Relaxed surfaces of SrLa2Se4 (I-42d)

Miller indices refer to the conventional cell with roughly a = 9.2 Å, c = 9.2 Å. A slab's termination, or an adsorbate's site, needn't be the most stable one. Unless it was free, the lattice is the bulk crystal's, which may come from another functional.

A (100) slab (12 La, 24 Se and 6 Sr atoms), relaxed in r2SCAN with the first 16 atoms held:
42
Lattice="9.1492 0 0 0 9.1761 0 0 0 29.4041" pbc="T T F"
Se 5.094 1.605 12.408
Se 1.768 2.983 12.408
Sr 2.287 0 13.092
Sr 4.575 4.588 13.092
Se 1.768 6.193 13.777
Se 5.094 7.571 13.777
La 8.006 6.882 14.274
Se 8.63 0.684 14.697
Se 7.381 3.904 14.697
La 5.718 1.182 15.386
La 1.144 3.406 15.386
Se 2.807 0.684 16.075
Se 4.055 3.904 16.075
La 3.431 6.882 16.499
Se 0.519 6.193 16.996
Se 6.342 7.571 16.996
Se 8.023 6.873 8.292
Sr 9.118 0.321 8.668
Sr 6.889 4.264 8.668
Se 6.22 1.36 9.057
Se 0.637 3.22 9.067
Se 4.109 5.187 9.94
Se 2.752 8.576 9.945
La 3.434 2.292 9.997
La 1.037 5.936 10.537
La 5.817 7.83 10.551
Se 7.398 5.222 11.555
Se 8.608 8.543 11.555
La 8.004 2.294 12.016
Sr 0.066 0.061 17.698
Sr 6.852 4.636 17.69
Se 6.434 1.669 18.188
Se 0.698 2.98 18.655
La 3.577 2.155 18.898
Se 2.825 8.393 19.192
Se 3.987 5.155 19.441
La 1.099 5.994 19.849
La 5.701 7.715 20.029
Se 8.553 8.559 20.609
Se 7.508 5.127 20.717
La 7.598 2.149 20.807
Se 4.991 1.163 21.43

A (100) slab (12 La, 24 Se and 6 Sr atoms), relaxed in r2SCAN:
42
Lattice="9.1492 0 0 0 9.1761 0 0 0 29.4041" pbc="T T F"
Sr 6.794 4.153 8.029
Se 6.042 1.375 8.436
Se 0.527 3.453 8.428
La 3.235 2.25 9.271
Se 4.112 5.16 9.259
Se 2.773 8.525 9.493
La 1.21 5.897 10.113
La 5.631 8.03 10.152
Se 7.385 5.303 10.744
Se 8.578 8.473 10.789
La 8.027 2.233 11.139
Se 5.092 1.648 11.77
Se 1.736 2.981 11.766
Sr 4.607 4.614 12.394
Sr 2.25 9.168 12.466
Se 1.765 6.176 13.074
Se 5.08 7.602 13.084
La 7.994 6.911 13.511
Se 8.622 0.707 13.995
Se 7.386 3.947 13.992
La 5.718 1.23 14.702
La 1.144 3.432 14.702
Se 2.815 0.707 15.409
Se 4.05 3.947 15.412
La 3.442 6.911 15.893
Se 0.522 6.176 16.33
Se 6.356 7.602 16.32
Sr 0.038 9.168 16.938
Sr 6.829 4.614 17.01
Se 6.344 1.648 17.635
Se 0.551 2.981 17.639
La 3.41 2.233 18.265
Se 2.859 8.473 18.615
Se 4.051 5.303 18.66
La 1.077 5.897 19.291
La 5.806 8.03 19.253
Se 8.664 8.525 19.911
La 8.201 2.25 20.133
Se 7.325 5.16 20.145
Se 5.394 1.375 20.969
Se 1.76 3.453 20.976
Sr 4.643 4.153 21.375

A (100) slab (12 La, 24 Se and 6 Sr atoms), relaxed in r2SCAN with the first 17 atoms held:
42
Lattice="9.1492 0 0 0 9.1761 0 0 0 28.9806" pbc="T T F"
Se 2.807 0.684 11.985
Se 4.055 3.904 11.985
La 3.431 6.882 12.408
Se 0.519 6.193 12.905
Se 6.342 7.571 12.905
Sr 0 0 13.59
Sr 6.862 4.588 13.59
Se 6.342 1.605 14.274
Se 0.519 2.983 14.274
La 3.431 2.294 14.771
Se 4.055 5.272 15.195
Se 2.807 8.492 15.195
La 1.144 5.77 15.884
La 5.718 7.995 15.884
Se 7.381 5.272 16.573
Se 8.63 8.492 16.573
La 8.006 2.294 16.996
Se 5.22 1.767 8.282
La 8.006 2.294 8.258
Se 1.642 2.821 8.282
Sr 4.188 4.599 9.016
Sr 2.674 9.165 9.016
Se 1.658 6.287 9.601
Se 5.204 7.477 9.601
Se 8.638 0.596 10.461
Se 7.373 3.992 10.461
La 8.006 6.882 10.492
La 5.678 1.14 11.363
La 1.184 3.448 11.363
Se 5.073 1.71 17.379
Se 1.788 2.878 17.379
Sr 4.544 4.76 18.307
Sr 2.318 9.004 18.307
Se 1.639 6.09 18.761
Se 5.223 7.674 18.761
La 8.006 6.882 19.149
Se 8.46 0.627 19.796
Se 7.551 3.961 19.796
La 5.507 1.555 20.39
La 1.355 3.033 20.39
Se 2.865 0.617 21.066
Se 3.997 3.971 21.066

A (321) slab (20 La, 40 Se and 10 Sr atoms), relaxed in r2SCAN with the first 31 atoms held:
70
Lattice="7.939 0 0 -2.698 19.788 0 0 0 29.3374" pbc="T T F"
Sr 5.272 11.319 12.158
Se 1.628 2.921 12.328
Se 0.273 12.819 12.327
Se 5.52 4.733 12.724
Sr -1.364 19.447 12.771
Se 0.294 7.09 12.937
La -1.333 15.202 13.412
Se 6.854 1.203 13.956
La 2.589 18.394 13.969
Se 4.243 13.456 14.162
La 3.953 2.686 14.322
La 5.304 7.59 14.285
Se -0.847 10.04 14.323
Se 3.123 10.037 14.317
Sr 0 4.255 14.61
Se 2.94 5.755 14.779
Se 1.597 15.645 14.78
Sr 1.303 12.383 15.223
Se 5.489 17.457 15.176
Se 2.961 0.026 15.389
La 1.334 8.138 15.864
La 5.256 11.33 16.421
Se -1.116 13.927 16.408
Se 6.91 6.391 16.614
La 0.032 0.526 16.737
Se 1.82 2.975 16.775
Se 5.79 2.973 16.769
La 3.922 15.41 16.774
Sr -0.031 16.979 17.062
Se 4.264 8.581 17.232
Se 2.909 18.478 17.231
Se 0.374 19.187 8.066
Se 1.37 15.365 8.973
Se 4.515 4.139 9.384
Se 0.598 4.543 9.436
La 0.125 12.696 9.397
La 2.522 1.953 9.451
La -1.102 17.067 9.531
Sr 2.618 18.377 9.764
Se 0.063 0.178 9.865
Se -0.753 9.908 9.864
Sr 6.491 6.722 10.237
Se 2.837 11.853 10.244
Se 5.707 14.279 10.368
La 6.675 2.649 10.94
La 2.679 5.525 11.453
Se 4.035 8.152 11.468
La 2.754 14.599 11.612
Se 4.279 0.792 11.687
La 1.352 9.8 11.898
Se 4.471 17.098 11.878
Se 0.514 17.154 11.943
Se 0.244 10.396 17.623
Sr 3.828 5.469 17.695
Se 2.923 12.682 17.733
La 4.013 1.006 18.152
La -0.417 4.213 18.823
Se -0.966 19.201 18.981
Se 1.386 6.892 19.076
La 6.631 8.242 19.071
La -0.008 13.183 19.168
Se 1.954 15.649 19.351
Sr 2.63 9.824 19.509
Se 5.799 15.456 19.466
Se 6.555 1.39 19.728
Se 5.515 11.175 19.829
Sr 4.285 18.106 19.934
Se 5.56 5.782 20.196
La 3.759 13.536 20.416
Se 1.521 11.985 21.351

A (112) slab (12 La, 24 Se and 6 Sr atoms), relaxed in r2SCAN with the first 18 atoms held:
42
Lattice="7.939 0 0 0 12.9769 0 0 0 26.5649" pbc="T T F"
Se 6.419 1.619 11.267
Se 2.45 8.114 11.267
Se 1.06 3.895 11.559
Se 5.03 5.837 11.559
Se 3.514 11.352 12.018
Se 7.483 11.358 12.018
La 1.381 0.787 12.548
La 5.35 8.946 12.548
Se 3.706 2.593 13.424
Se 7.676 7.14 13.424
La 6.636 4.031 13.455
La 2.666 5.702 13.455
Sr 5.334 0 13.936
Sr 1.364 9.733 13.936
Se 7.753 1.625 15.006
Se 3.783 8.107 15.006
Se 6.363 10.384 15.298
Se 2.394 12.326 15.298
Se 3.355 9.951 7.948
Se 7.325 12.759 7.948
Se 6.085 4.731 8.321
Se 2.115 5.002 8.321
La 0.086 2.585 8.848
La 4.055 7.147 8.848
La 1.136 10.834 9.517
La 5.106 11.875 9.517
Se 2.464 0.723 9.665
Se 6.434 9.01 9.665
Sr 4.001 3.322 10.094
Sr 0.032 6.411 10.094
Se 4.919 4.775 16.185
Se 0.949 4.958 16.185
La 2.778 2.263 16.291
La 6.747 7.47 16.291
La 3.999 10.529 17.11
La 0.029 12.181 17.11
Se 5.169 0.417 17.44
Se 1.199 9.315 17.44
Sr 6.918 2.976 17.601
Sr 2.949 6.757 17.601
Se 1.277 1.348 18.634
Se 5.247 8.384 18.634

A (211) slab (12 La, 24 Se and 6 Sr atoms), relaxed in r2SCAN with the first 18 atoms held:
42
Lattice="7.939 0 0 -0.031 12.9579 0 0 0 26.8272" pbc="T T F"
Se 4.274 2.489 11.326
Se 0.294 8.965 11.328
Se 1.628 4.756 11.519
Se 5.52 6.61 11.564
Se 3.123 12.12 12.125
Se 7.092 12.124 12.13
Sr 1.333 1.637 12.571
La 5.304 9.711 12.557
Se 6.854 3.377 13.442
Se 2.94 8.002 13.389
La 3.953 4.903 13.521
Sr 0 6.498 13.507
La 5.287 0.83 13.947
La 1.334 10.548 14.003
Se 2.961 2.492 15.072
Se 6.91 8.975 15.07
Se 0.248 0.137 15.309
Se 4.264 11.242 15.263
Se 3.022 0.416 8.016
Se 4.516 5.323 8.446
Se 0.629 5.722 8.395
La 2.514 3.237 8.916
Sr 6.412 7.722 8.904
Se 4.137 9.766 9.545
Se 0.048 1.529 9.598
La 1.485 11.668 9.847
Sr 5.247 12.949 9.839
La 2.653 7.18 10.224
La 6.678 4.114 10.349
Se 5.628 5.776 15.745
Se 1.79 5.731 16.222
Sr 3.757 8.27 16.392
La 0.061 3.154 16.659
Se 5.572 1.26 17.227
La 6.638 11.261 17.165
Se 1.379 10.002 17.326
Sr 2.672 12.923 17.264
La 4.104 3.85 17.654
La 7.448 7.228 17.659
Se 5.511 9.119 18.71
Se 1.865 2.385 18.766
Se 6.655 4.7 18.895
